Relaxed structures: P21/c NdPO4(001) on P63/mmc MoTe2(0001)

1 cell of NdPO4(001) on 4 of MoTe2(0001), with [100] along [1-100]; the film is strained by +2.1% and −3.9% in the plane and +0.7% along its normal. The learned potential PET-MAD placed the film on the substrate, for up to three pairs of terminations. DFT then relaxed up to 6 Å on each side of the interface, with the rest of the substrate held and the rest of the film rigid, and the same atoms of each slab alone.

The interface (16 Mo, 12 Nd, 48 O, 12 P and 32 Te atoms), relaxed in r2SCAN+rVV10:
120
Lattice="0 6.1415 0 -7.0916 0 0 0 0 60.48" pbc="T T F"
Te -5.324 1.024 6.758
Te -1.778 1.024 6.758
Te -3.551 4.094 6.758
Te -0.005 4.094 6.758
Mo -3.553 2.048 8.548
Mo -0.007 2.048 8.548
Mo -5.326 5.119 8.548
Mo -1.78 5.119 8.548
Te -5.325 1.024 10.342
Te -1.779 1.024 10.342
Te -3.552 4.094 10.342
Te -0.006 4.094 10.342
Te -3.546 2.047 13.819
Te 0 2.047 13.819
Te -5.319 5.118 13.819
Te -1.773 5.118 13.819
Mo -5.319 1.024 15.615
Mo -1.773 1.024 15.615
Mo -3.546 4.094 15.615
Mo 0 4.094 15.615
Te -3.546 2.047 17.41
Te 0 2.047 17.41
Te -5.319 5.118 17.41
Te -1.773 5.118 17.41
Te -5.319 1.024 20.939
Te -1.773 1.024 20.939
Te -3.546 4.094 20.939
Te 0 4.094 20.939
Mo -3.546 2.047 22.735
Mo 0 2.047 22.735
Mo -5.319 5.118 22.735
Mo -1.773 5.118 22.735
Te -5.319 1.024 24.53
Te -1.773 1.024 24.53
Te -3.546 4.094 24.53
Te 0 4.094 24.53
Te -7.06 2.058 28.033
Te -3.523 2.063 28.033
Te -1.745 5.106 28.038
Te -5.293 5.12 28.061
Mo -5.289 1.041 29.835
Mo -1.746 1.02 29.807
Mo -3.509 4.099 29.85
Mo -7.074 4.093 29.851
Te -7.085 2.028 31.61
Te -3.493 2.044 31.613
Te -5.294 5.135 31.631
Te -1.741 5.141 31.644
O -5.38 2.8 34.094
O -1.437 2.556 34.618
O -3.985 0.732 34.792
P -5.151 1.69 35.117
O -6.357 0.724 35.304
Nd -5.165 4.733 35.41
O -2.797 4.525 35.453
P -1.651 3.534 35.745
Nd -1.676 0.534 35.781
O -0.434 4.455 36.051
O -4.885 2.484 36.422
O -1.936 2.711 37.034
O -3.465 0.309 37.433
O -0.749 0.279 38.005
O -5.123 4.647 37.951
P -3.954 5.496 38.525
Nd -3.953 2.399 38.6
O -6.414 2.177 38.857
O -2.867 4.516 38.973
Nd -0.435 4.27 39.069
P -0.438 1.183 39.205
O -4.404 0.262 39.655
O -1.649 2.017 39.704
O -0.049 0.222 40.333
O -5.613 4.159 40.645
O -4.012 2.365 41.272
O -1.255 4.119 41.323
P -5.211 3.209 41.77
Nd -5.222 0.125 41.935
O -6.325 2.243 42.139
O -2.809 5.952 42.082
Nd -1.71 1.972 42.358
P -1.651 5.029 42.474
O -4.893 4.075 42.977
O -0.492 5.892 42.984
O -2.019 4.112 43.644
O -3.644 1.784 43.917
O -5.171 0.002 44.581
O -0.77 1.822 44.586
P -4.012 0.867 45.088
Nd -3.952 3.923 45.204
O -6.428 3.655 45.42
O -2.854 6.085 45.48
Nd -0.442 5.774 45.629
P -0.45 2.689 45.791
O -4.404 1.778 46.239
O -1.649 3.533 46.288
O -0.049 1.739 46.917
O -5.613 5.676 47.229
O -4.012 3.881 47.856
O -1.255 5.636 47.907
P -5.211 4.721 48.355
O -2.781 1.34 48.614
Nd -5.222 1.634 48.571
O -6.337 3.754 48.732
Nd -1.69 3.477 49.007
P -1.679 0.385 49.062
O -0.516 1.242 49.624
O -4.87 5.583 49.568
O -2.127 5.604 50.197
O -3.725 3.133 50.597
O -0.797 3.412 51.293
O -5.256 1.392 51.481
P -4.063 2.305 51.868
Nd -4.011 5.3 51.879
Nd -0.528 1.129 52.232
O -2.921 1.339 52.223
O -6.425 5.126 52.455
P -0.539 4.158 52.635
O -4.351 3.249 53.001
O -1.711 5.112 52.951
O -0.319 3.039 53.64

The strained slab of P21/c NdPO4(001) alone (12 Nd, 48 O and 12 P atoms), relaxed in r2SCAN+rVV10:
72
Lattice="0 6.1415 0 -7.0916 0 0 0 0 33.6" pbc="T T F"
O -5.335 2.791 7.088
O -1.373 2.53 7.651
O -3.944 0.697 7.776
P -5.114 1.661 8.086
O -6.318 0.68 8.268
O -2.744 4.502 8.464
Nd -5.119 4.689 8.453
Nd -1.639 0.517 8.802
P -1.605 3.507 8.771
O -0.393 4.428 9.102
O -4.858 2.428 9.42
O -1.912 2.684 10.058
O -3.445 0.26 10.449
O -0.724 0.245 11.025
O -5.095 4.599 10.971
P -3.93 5.453 11.548
Nd -3.935 2.355 11.605
O -6.392 2.139 11.883
O -2.846 4.474 12.002
Nd -0.416 4.231 12.084
P -0.416 1.145 12.227
O -4.384 0.22 12.675
O -1.629 1.975 12.725
O -0.029 0.18 13.353
O -5.593 4.117 13.665
O -3.992 2.323 14.293
O -1.235 4.077 14.344
P -5.191 3.167 14.791
Nd -5.202 0.083 14.955
O -2.789 5.91 15.102
O -6.305 2.201 15.16
Nd -1.69 1.93 15.378
P -1.631 4.987 15.495
O -4.873 4.033 15.997
O -0.472 5.85 16.004
O -1.999 4.07 16.665
O -3.624 1.742 16.937
O -0.75 1.78 17.607
O -5.151 6.102 17.602
P -3.992 0.825 18.108
Nd -3.932 3.881 18.224
O -6.408 3.613 18.44
O -2.834 6.043 18.501
Nd -0.422 5.732 18.649
P -0.43 2.648 18.811
O -4.384 1.737 19.259
O -1.629 3.491 19.309
O -0.029 1.697 19.937
O -5.593 5.634 20.249
O -3.992 3.84 20.877
O -1.235 5.594 20.928
P -5.191 4.679 21.375
O -2.761 1.298 21.634
Nd -5.202 1.593 21.591
O -6.317 3.712 21.752
Nd -1.67 3.435 22.027
P -1.659 0.343 22.082
O -0.496 1.2 22.645
O -4.85 5.541 22.588
O -2.107 5.563 23.218
O -3.705 3.091 23.617
O -0.777 3.37 24.313
O -5.237 1.35 24.501
P -4.043 2.263 24.888
Nd -3.991 5.258 24.899
O -2.901 1.297 25.243
Nd -0.508 1.087 25.253
O -6.405 5.084 25.475
P -0.519 4.116 25.655
O -4.331 3.207 26.022
O -1.691 5.07 25.971
O -0.299 2.997 26.66
